Relaxed structures from a DFT study of Al on Rh's site at the intrinsic stacking fault on (111) in Rh (Fm-3m)

They can include metastable forms and reference structures, such as a clean host or a free molecule. Learned potentials proposed many of the starting structures, and made any amorphous part.

A guest at one site (AlRh131), relaxed in r2SCAN:
132
Lattice="8.0634 -4.6554 0 0 9.3109 0 0 0 24.1441" pbc="T T T"
Rh 4.032 -2.327 -0.001
Rh 6.719 -2.328 -0.002
Rh 0.001 0 -0.002
Rh 2.687 0 -0.002
Rh 5.375 -0.001 -0.001
Rh 1.344 2.327 -0.002
Rh 4.032 2.328 -0.002
Rh 6.719 2.328 -0.001
Rh 0.001 4.655 -0.001
Rh 2.687 4.655 -0.001
Rh 5.376 4.655 -0.001
Rh 1.344 6.983 -0.002
Rh 5.375 -3.103 2.192
Rh 1.344 -0.776 2.193
Rh 4.034 -0.777 2.196
Rh 6.719 -0.776 2.192
Rh 0 1.552 2.193
Rh 2.688 1.552 2.193
Rh 5.376 1.552 2.192
Rh 1.344 3.883 2.196
Rh 4.032 3.879 2.192
Rh 6.717 3.878 2.196
Rh 0 6.207 2.192
Rh 2.687 6.207 2.192
Rh 6.72 -3.881 4.385
Rh 2.688 -1.55 4.385
Rh 5.378 -1.553 4.392
Rh 1.344 0.776 4.395
Rh 4.031 0.775 4.385
Rh 6.72 0.776 4.387
Rh 0.001 3.103 4.385
Rh 2.686 3.103 4.385
Rh 5.373 3.102 4.392
Rh 1.344 5.434 4.392
Rh 4.032 5.431 4.387
Rh 0 7.76 4.385
Rh 6.712 -2.323 6.574
Rh 0.001 0.001 6.59
Rh 2.687 0.001 6.59
Rh 5.374 0.003 6.587
Rh 8.062 -0.003 6.587
Rh 1.344 2.327 6.59
Rh 4.039 2.332 6.574
Rh 6.723 2.328 6.587
Rh 2.689 4.653 6.587
Rh 5.377 4.658 6.587
Rh 1.344 6.974 6.574
Rh 4.029 6.983 6.587
Rh 5.379 -3.102 8.781
Rh 1.344 -0.767 8.79
Rh 4.029 -0.774 8.777
Rh 6.72 -0.78 8.781
Rh 0.008 1.547 8.79
Rh 2.68 1.547 8.79
Rh 5.372 1.554 8.781
Rh 1.344 3.876 8.777
Rh 4.032 3.876 8.781
Rh 6.722 3.881 8.777
Rh 0.003 6.209 8.781
Rh 2.684 6.209 8.781
Rh 5.377 -1.553 10.968
Rh 2.69 -1.537 10.966
Al 1.344 0.776 10.985
Rh 4.02 0.767 10.966
Rh 6.72 0.776 10.968
Rh 0.014 3.098 10.966
Rh 2.674 3.098 10.966
Rh 5.374 3.103 10.968
Rh 8.062 3.118 10.966
Rh 1.344 5.433 10.968
Rh 4.032 5.431 10.968
Rh 6.731 5.422 10.966
Rh 5.38 -3.104 13.173
Rh 1.344 -0.776 13.156
Rh 4.036 -0.778 13.177
Rh 6.722 -0.78 13.173
Rh 0 1.552 13.156
Rh 2.688 1.552 13.156
Rh 5.371 1.551 13.173
Rh 1.344 3.884 13.177
Rh 4.029 3.876 13.173
Rh 6.715 3.877 13.177
Rh 0.002 6.211 13.173
Rh 2.686 6.211 13.173
Rh 1.344 0.776 15.347
Rh 5.377 -1.553 15.364
Rh 2.689 -1.55 15.365
Rh 4.031 0.774 15.365
Rh 6.72 0.776 15.363
Rh 0.002 3.103 15.365
Rh 2.686 3.103 15.365
Rh 5.374 3.103 15.364
Rh 8.063 3.106 15.365
Rh 1.344 5.433 15.364
Rh 4.032 5.431 15.363
Rh 6.721 5.43 15.365
Rh 4.032 -2.327 17.555
Rh 6.719 -2.328 17.557
Rh 0.002 0.001 17.554
Rh 2.686 0.001 17.554
Rh 5.375 0 17.555
Rh 1.344 2.325 17.554
Rh 4.032 2.328 17.557
Rh 6.72 2.328 17.555
Rh 0.001 4.655 17.555
Rh 2.687 4.655 17.555
Rh 5.376 4.655 17.555
Rh 1.344 6.983 17.557
Rh 5.375 -3.103 19.752
Rh 1.344 -0.775 19.754
Rh 4.032 -0.776 19.752
Rh 6.719 -0.775 19.752
Rh 0 1.552 19.754
Rh 2.687 1.552 19.754
Rh 5.376 1.552 19.752
Rh 1.344 3.879 19.752
Rh 4.032 3.88 19.752
Rh 6.72 3.88 19.752
Rh 0 6.206 19.752
Rh 2.688 6.206 19.752
Rh 6.719 -3.88 21.948
Rh 2.688 -1.552 21.948
Rh 5.375 -1.551 21.948
Rh 1.344 0.776 21.948
Rh 4.032 0.776 21.948
Rh 6.72 0.776 21.948
Rh 0 3.104 21.948
Rh 2.688 3.104 21.948
Rh 5.377 3.104 21.948
Rh 1.344 5.43 21.948
Rh 4.032 5.431 21.948
Rh 0 7.759 21.948

A guest at one site (AlRh131), relaxed in r2SCAN:
132
Lattice="8.0634 -4.6554 0 0 9.3109 0 0 0 24.1441" pbc="T T T"
Rh 4.031 -2.328 -0.002
Rh 6.72 -2.327 -0.002
Rh 2.688 0.001 -0.001
Rh 5.377 -0.001 0
Rh 1.344 2.327 -0.001
Rh 4.031 2.327 -0.001
Rh 6.719 2.328 -0.002
Rh 0 4.655 -0.002
Rh 2.688 4.657 0
Rh 5.376 4.655 -0.002
Rh 8.062 4.654 0
Rh 1.344 6.983 -0.002
Rh 5.376 -3.104 2.193
Rh 1.343 -0.776 2.19
Rh 4.033 -0.776 2.19
Rh 6.723 -0.778 2.198
Rh 0 1.551 2.19
Rh 2.688 1.552 2.197
Rh 5.376 1.551 2.19
Rh 1.345 3.881 2.19
Rh 4.031 3.881 2.19
Rh 6.717 3.878 2.198
Rh 0 6.207 2.193
Rh 2.688 6.211 2.198
Rh 6.723 -3.876 4.39
Rh 5.371 -1.551 4.39
Rh 8.058 -1.549 4.376
Rh 1.346 0.777 4.388
Rh 4.03 0.777 4.388
Rh 6.716 0.779 4.39
Rh 2.688 3.101 4.388
Rh 5.381 3.107 4.376
Rh 1.343 5.427 4.39
Rh 4.033 5.427 4.39
Rh 0.004 7.76 4.39
Rh 2.688 7.753 4.376
Rh 6.719 -2.325 6.588
Rh 0.002 0.001 6.588
Rh 2.688 0.004 6.588
Rh 5.373 0.001 6.588
Rh 8.061 -0.002 6.588
Rh 1.347 2.326 6.588
Rh 4.028 2.326 6.588
Rh 6.72 2.331 6.588
Rh 2.688 4.653 6.588
Rh 5.378 4.654 6.588
Rh 1.347 6.982 6.588
Rh 4.029 6.982 6.588
Rh 5.376 -3.104 8.777
Rh 1.354 -0.761 8.777
Rh 4.022 -0.761 8.777
Rh 6.72 -0.776 8.779
Rh 0.018 1.553 8.777
Al 2.688 1.552 8.779
Rh 5.358 1.553 8.777
Rh 1.352 3.864 8.777
Rh 4.024 3.864 8.777
Rh 6.719 3.879 8.779
Rh 0 6.207 8.777
Rh 2.688 6.208 8.779
Rh 6.722 -3.881 10.964
Rh 8.062 -1.551 10.965
Rh 5.375 -1.549 10.964
Rh 1.35 0.779 10.955
Rh 4.026 0.779 10.955
Rh 6.717 0.775 10.964
Rh 2.688 3.097 10.955
Rh 5.377 3.104 10.965
Rh 1.346 5.43 10.964
Rh 4.029 5.43 10.964
Rh 0 7.762 10.964
Rh 2.688 7.757 10.965
Rh 5.376 -3.104 13.175
Rh 8.062 -3.103 13.176
Rh 4.031 -0.777 13.176
Rh 6.718 -0.775 13.176
Rh 2.688 1.552 13.161
Rh 5.377 1.553 13.176
Rh 1.342 3.88 13.176
Rh 4.033 3.88 13.176
Rh 6.721 3.88 13.176
Rh 0 6.207 13.175
Rh 2.688 6.206 13.176
Rh 1.344 8.533 13.176
Rh 6.72 -3.879 15.363
Rh 2.688 -1.552 15.368
Rh 5.375 -1.552 15.363
Rh 1.344 0.776 15.362
Rh 4.031 0.776 15.362
Rh 6.719 0.777 15.363
Rh 0 3.104 15.368
Rh 2.688 3.103 15.362
Rh 5.376 3.104 15.368
Rh 1.343 5.431 15.363
Rh 4.033 5.431 15.363
Rh 0.001 7.759 15.363
Rh 4.031 -2.327 17.556
Rh 6.72 -2.328 17.556
Rh 0.001 0 17.555
Rh 2.688 0.001 17.556
Rh 5.375 0 17.555
Rh 1.345 2.327 17.556
Rh 4.031 2.327 17.556
Rh 6.719 2.327 17.556
Rh 0.001 4.655 17.556
Rh 2.688 4.655 17.555
Rh 5.375 4.655 17.556
Rh 1.344 6.984 17.556
Rh 5.376 -3.104 19.754
Rh 1.344 -0.777 19.754
Rh 4.032 -0.777 19.754
Rh 6.719 -0.776 19.755
Rh -0.001 1.552 19.754
Rh 2.688 1.552 19.754
Rh 5.376 1.552 19.754
Rh 1.343 3.88 19.754
Rh 4.032 3.88 19.754
Rh 6.72 3.88 19.755
Rh 0 6.207 19.754
Rh 2.688 6.207 19.755
Rh 6.72 -3.88 21.949
Rh 2.688 -1.552 21.949
Rh 5.375 -1.551 21.949
Rh 1.345 0.776 21.947
Rh 4.031 0.776 21.947
Rh 6.719 0.776 21.949
Rh 0 3.104 21.949
Rh 2.688 3.103 21.947
Rh 5.375 3.104 21.949
Rh 1.344 5.431 21.949
Rh 4.031 5.431 21.949
Rh 0 7.76 21.949

A guest at one site (AlRh131), relaxed in r2SCAN:
132
Lattice="8.0634 -4.6554 0 0 9.3109 0 0 0 24.1441" pbc="T T T"
Rh 4.034 -2.329 0.004
Rh 0 0 0.003
Rh 5.376 0 -0.002
Rh 4.029 2.326 0.004
Rh 0 4.658 0.004
Rh 2.688 4.655 -0.002
Rh 5.37 -3.101 2.182
Rh 1.342 -0.775 2.193
Rh 4.028 -0.772 2.195
Rh 6.717 -0.781 2.195
Rh 0 1.55 2.193
Rh 2.693 1.555 2.182
Rh 5.381 1.553 2.195
Rh 1.346 3.874 2.195
Rh 4.035 3.884 2.195
Rh 6.721 3.88 2.193
Rh 0 6.201 2.182
Rh 2.682 6.208 2.195
Rh 6.725 -3.883 4.391
Rh 2.685 -1.55 4.39
Rh 5.372 -1.554 4.389
Rh 1.339 0.773 4.391
Rh 4.031 0.78 4.389
Rh 6.723 0.774 4.389
Rh 0 3.101 4.39
Rh 2.691 3.101 4.389
Rh 5.378 3.105 4.39
Rh 1.34 5.43 4.389
Rh 4.032 5.435 4.389
Rh 0 7.765 4.391
Rh 4.031 -2.327 6.584
Rh 6.727 -2.341 6.584
Al 0 0 6.579
Rh 2.673 0 6.584
Rh 5.376 0 6.584
Rh 1.337 2.315 6.584
Rh 4.032 2.328 6.584
Rh 6.727 2.34 6.584
Rh 0 4.655 6.584
Rh 2.688 4.655 6.584
Rh 5.39 4.656 6.584
Rh 1.336 6.996 6.584
Rh 5.377 -3.105 8.771
Rh 1.334 -0.77 8.77
Rh 4.03 -0.78 8.773
Rh 6.724 -0.775 8.773
Rh 0 1.541 8.77
Rh 2.686 1.551 8.771
Rh 5.373 1.555 8.773
Rh 1.34 3.88 8.773
Rh 4.033 3.876 8.773
Rh 6.729 3.885 8.77
Rh 0 6.209 8.771
Rh 2.691 6.21 8.773
Rh 6.719 -3.88 10.966
Rh 2.691 -1.554 10.977
Rh 5.379 -1.552 10.962
Rh 1.344 0.776 10.966
Rh 4.03 0.773 10.962
Rh 6.718 0.779 10.962
Rh 0 3.107 10.977
Rh 2.685 3.103 10.962
Rh 5.373 3.102 10.977
Rh 1.345 5.434 10.962
Rh 4.034 5.429 10.962
Rh 0 7.759 10.966
Rh 5.373 -3.102 13.178
Rh 1.345 -0.776 13.175
Rh 4.031 -0.776 13.175
Rh 6.72 -0.777 13.175
Rh 0 1.553 13.175
Rh 2.691 1.553 13.178
Rh 5.376 1.553 13.175
Rh 1.343 3.878 13.175
Rh 4.033 3.88 13.175
Rh 6.719 3.879 13.175
Rh 0 6.204 13.178
Rh 2.687 6.208 13.175
Rh 6.72 -3.88 15.364
Rh 2.689 -1.552 15.366
Rh 5.377 -1.552 15.365
Rh 1.344 0.776 15.364
Rh 4.031 0.775 15.365
Rh 6.719 0.777 15.365
Rh 0 3.105 15.366
Rh 2.687 3.104 15.365
Rh 5.375 3.103 15.366
Rh 1.345 5.432 15.365
Rh 4.032 5.43 15.365
Rh 0 7.759 15.364
Rh 4.032 -2.328 17.558
Rh 6.72 -2.328 17.557
Rh 0 0 17.556
Rh 2.687 0 17.557
Rh 5.376 0 17.557
Rh 1.344 2.327 17.557
Rh 4.032 2.328 17.558
Rh 6.72 2.328 17.557
Rh 0 4.655 17.558
Rh 2.688 4.655 17.557
Rh 5.376 4.656 17.557
Rh 1.343 6.983 17.557
Rh 5.376 -3.104 19.755
Rh 1.344 -0.776 19.753
Rh 4.032 -0.776 19.755
Rh 6.72 -0.776 19.755
Rh 0 1.552 19.753
Rh 2.688 1.552 19.755
Rh 5.376 1.552 19.755
Rh 1.344 3.88 19.755
Rh 4.032 3.879 19.755
Rh 6.72 3.88 19.753
Rh 0 6.207 19.755
Rh 2.688 6.207 19.755
Rh 6.72 -3.88 21.949
Rh 5.375 -1.552 21.948
Rh 1.343 0.775 21.949
Rh 4.032 0.776 21.948
Rh 6.72 0.775 21.948
Rh 2.688 3.104 21.948
Rh 1.344 5.431 21.948
Rh 4.031 5.432 21.948
Rh 0 7.76 21.949
Rh 2.689 -1.552 21.951
Rh 0 3.105 21.951
Rh 5.375 3.103 21.951
Rh 6.72 -2.327 24.139
Rh 2.688 -0.001 24.139
Rh 1.343 2.328 24.139
Rh 6.719 2.328 24.139
Rh 5.376 4.655 24.139
Rh 1.345 6.983 24.139

A guest at one site (AlRh131), relaxed in r2SCAN:
132
Lattice="8.0634 -4.6554 0 0 9.3109 0 0 0 24.1441" pbc="T T T"
Rh 6.72 -2.324 0.001
Rh 0.003 0.002 0.002
Rh 2.688 0.006 0.003
Rh 5.373 0.002 0.002
Rh 8.061 -0.002 0.001
Rh 1.349 2.325 0.003
Rh 4.026 2.325 0.003
Rh 6.719 2.331 0.001
Rh 2.688 4.652 0.002
Rh 5.378 4.653 0.001
Rh 1.347 6.982 0.001
Rh 4.028 6.982 0.001
Rh 5.376 -3.104 2.192
Rh 1.352 -0.763 2.192
Rh 4.024 -0.763 2.192
Rh 6.72 -0.776 2.192
Rh 0.015 1.552 2.192
Al 2.688 1.552 2.193
Rh 5.36 1.552 2.192
Rh 1.352 3.866 2.192
Rh 4.024 3.866 2.192
Rh 6.719 3.879 2.192
Rh 0 6.207 2.192
Rh 2.688 6.207 2.192
Rh 2.688 -1.549 4.383
Rh 5.379 -1.55 4.384
Rh 1.349 0.779 4.383
Rh 4.026 0.779 4.383
Rh 6.719 0.772 4.384
Rh 0.003 3.102 4.383
Rh 2.688 3.098 4.383
Rh 5.373 3.102 4.383
Rh 8.06 3.106 4.384
Rh 1.348 5.433 4.384
Rh 4.028 5.433 4.384
Rh 6.72 5.427 4.384
Rh 4.034 -2.322 6.582
Rh 6.723 -2.332 6.582
Rh 2.688 0.002 6.583
Rh 5.381 -0.003 6.595
Rh 1.345 2.327 6.583
Rh 4.03 2.327 6.583
Rh 6.716 2.323 6.582
Rh 0.006 4.654 6.582
Rh 2.688 4.661 6.595
Rh 5.37 4.654 6.582
Rh 8.058 4.653 6.595
Rh 1.342 6.989 6.582
Rh 5.376 -3.104 8.776
Rh 1.345 -0.777 8.779
Rh 4.031 -0.777 8.779
Rh 6.718 -0.775 8.771
Rh 0 1.553 8.779
Rh 2.688 1.552 8.77
Rh 5.376 1.553 8.779
Rh 1.343 3.879 8.779
Rh 4.033 3.879 8.779
Rh 6.721 3.881 8.771
Rh 0 6.207 8.776
Rh 2.688 6.205 8.771
Rh 6.72 -3.879 10.966
Rh 2.688 -1.552 10.962
Rh 5.375 -1.552 10.966
Rh 1.344 0.776 10.964
Rh 4.031 0.776 10.964
Rh 6.719 0.776 10.966
Rh 0 3.104 10.962
Rh 2.688 3.103 10.964
Rh 5.376 3.104 10.962
Rh 1.344 5.431 10.966
Rh 4.032 5.431 10.966
Rh 0 7.759 10.966
Rh 5.376 -3.104 13.174
Rh 1.344 -0.776 13.176
Rh 4.032 -0.776 13.176
Rh 6.719 -0.776 13.177
Rh 0 1.552 13.176
Rh 2.688 1.552 13.172
Rh 5.376 1.552 13.176
Rh 1.344 3.88 13.176
Rh 4.032 3.88 13.176
Rh 6.72 3.88 13.177
Rh 0 6.207 13.174
Rh 2.688 6.207 13.177
Rh 6.719 -3.88 15.366
Rh 2.688 -1.552 15.365
Rh 5.376 -1.552 15.366
Rh 1.344 0.776 15.363
Rh 4.031 0.776 15.363
Rh 6.72 0.776 15.366
Rh 0 3.104 15.365
Rh 2.688 3.103 15.363
Rh 5.376 3.104 15.365
Rh 1.344 5.432 15.366
Rh 4.032 5.432 15.366
Rh 0 7.759 15.366
Rh 4.031 -2.328 17.556
Rh 6.72 -2.327 17.556
Rh 0 0 17.559
Rh 2.688 0 17.557
Rh 5.376 0 17.559
Rh 1.344 2.328 17.557
Rh 4.031 2.328 17.557
Rh 6.719 2.328 17.556
Rh 0 4.655 17.556
Rh 2.688 4.656 17.559
Rh 5.376 4.655 17.556
Rh 1.344 6.983 17.556
Rh 5.376 -3.104 19.753
Rh 1.343 -0.776 19.751
Rh 4.032 -0.776 19.751
Rh 6.722 -0.777 19.759
Rh 0 1.551 19.751
Rh 2.688 1.552 19.759
Rh 5.376 1.551 19.751
Rh 1.344 3.88 19.751
Rh 4.031 3.88 19.751
Rh 6.717 3.878 19.759
Rh 0 6.207 19.753
Rh 2.688 6.21 19.759
Rh 8.058 -1.548 21.938
Rh 1.346 0.777 21.95
Rh 4.029 0.777 21.95
Rh 2.688 3.101 21.95
Rh 5.381 3.107 21.938
Rh 2.688 7.752 21.938
Rh 6.723 -3.876 21.951
Rh 5.37 -1.55 21.951
Rh 6.716 0.78 21.951
Rh 1.343 5.426 21.951
Rh 4.033 5.426 21.951
Rh 0.005 7.761 21.951

A guest at one site (AlRh131), relaxed in r2SCAN:
132
Lattice="8.0634 -4.6554 0 0 9.3109 0 0 0 24.1441" pbc="T T T"
Rh 4.032 -2.328 -0.002
Rh 6.727 -2.34 -0.002
Al 0 0 -0.002
Rh 2.673 0 -0.002
Rh 5.376 0 -0.002
Rh 1.337 2.315 -0.002
Rh 4.032 2.328 -0.002
Rh 6.727 2.34 -0.002
Rh 0 4.655 -0.002
Rh 2.688 4.655 -0.002
Rh 5.39 4.655 -0.002
Rh 1.337 6.996 -0.002
Rh 5.378 -3.105 2.188
Rh 1.338 -0.772 2.188
Rh 4.031 -0.78 2.19
Rh 6.723 -0.775 2.19
Rh 0 1.545 2.188
Rh 2.685 1.55 2.188
Rh 5.373 1.555 2.19
Rh 1.34 3.881 2.19
Rh 4.033 3.876 2.19
Rh 6.726 3.883 2.188
Rh 0 6.21 2.188
Rh 2.691 6.21 2.19
Rh 6.721 -3.88 4.386
Rh 2.695 -1.556 4.397
Rh 5.381 -1.553 4.384
Rh 1.342 0.775 4.386
Rh 4.028 0.772 4.384
Rh 6.718 0.781 4.384
Rh 0 3.112 4.397
Rh 2.682 3.102 4.384
Rh 5.369 3.1 4.397
Rh 1.345 5.437 4.384
Rh 4.036 5.427 4.384
Rh 0 7.761 4.386
Rh 4.029 -2.326 6.579
Rh 6.719 -2.328 6.587
Rh 0 0 6.579
Rh 2.688 0.001 6.587
Rh 5.376 0 6.584
Rh 1.345 2.327 6.587
Rh 4.035 2.329 6.579
Rh 6.72 2.327 6.587
Rh 0 4.652 6.579
Rh 2.688 4.655 6.584
Rh 5.376 4.656 6.587
Rh 1.343 6.983 6.587
Rh 5.373 -3.102 8.773
Rh 1.343 -0.776 8.776
Rh 4.032 -0.776 8.776
Rh 6.72 -0.776 8.776
Rh 0 1.551 8.776
Rh 2.69 1.553 8.773
Rh 5.375 1.552 8.776
Rh 1.344 3.88 8.776
Rh 4.032 3.879 8.776
Rh 6.72 3.88 8.776
Rh 0 6.204 8.773
Rh 2.688 6.207 8.776
Rh 6.72 -3.88 10.966
Rh 2.687 -1.551 10.965
Rh 5.375 -1.552 10.965
Rh 1.343 0.776 10.966
Rh 4.031 0.776 10.965
Rh 6.72 0.776 10.965
Rh 0 3.103 10.965
Rh 2.688 3.103 10.965
Rh 5.376 3.104 10.965
Rh 1.343 5.431 10.965
Rh 4.032 5.432 10.965
Rh 0 7.76 10.966
Rh 5.376 -3.104 13.176
Rh 1.343 -0.776 13.175
Rh 4.031 -0.776 13.176
Rh 6.72 -0.776 13.176
Rh 0 1.551 13.175
Rh 2.687 1.551 13.176
Rh 5.375 1.552 13.176
Rh 1.343 3.879 13.176
Rh 4.032 3.879 13.176
Rh 6.72 3.88 13.175
Rh 0 6.208 13.176
Rh 2.688 6.208 13.176
Rh 6.72 -3.88 15.365
Rh 2.69 -1.553 15.368
Rh 5.375 -1.552 15.365
Rh 1.343 0.776 15.365
Rh 4.032 0.776 15.365
Rh 6.72 0.776 15.365
Rh 0 3.106 15.368
Rh 2.688 3.104 15.365
Rh 5.373 3.102 15.368
Rh 1.344 5.431 15.365
Rh 4.032 5.431 15.365
Rh 0 7.76 15.365
Rh 4.035 -2.329 17.562
Rh 6.72 -2.327 17.554
Rh 0 0 17.562
Rh 2.688 -0.001 17.554
Rh 5.376 0 17.556
Rh 1.343 2.328 17.554
Rh 4.029 2.326 17.562
Rh 6.719 2.328 17.554
Rh 0 4.659 17.562
Rh 2.688 4.655 17.556
Rh 5.376 4.655 17.554
Rh 1.345 6.984 17.554
Rh 5.369 -3.1 19.743
Rh 2.695 1.556 19.743
Rh 0 6.199 19.743
Rh 1.342 -0.775 19.755
Rh 4.028 -0.772 19.756
Rh 6.718 -0.781 19.756
Rh 0 1.55 19.755
Rh 5.381 1.553 19.756
Rh 1.345 3.874 19.756
Rh 4.036 3.884 19.756
Rh 6.721 3.88 19.755
Rh 2.682 6.209 19.756
Rh 6.726 -3.883 21.953
Rh 2.685 -1.55 21.953
Rh 5.373 -1.555 21.951
Rh 1.338 0.772 21.953
Rh 4.031 0.78 21.951
Rh 6.723 0.775 21.951
Rh 0 3.101 21.953
Rh 2.691 3.101 21.951
Rh 5.378 3.105 21.953
Rh 1.34 5.43 21.951
Rh 4.033 5.435 21.951
Rh 0 7.766 21.953
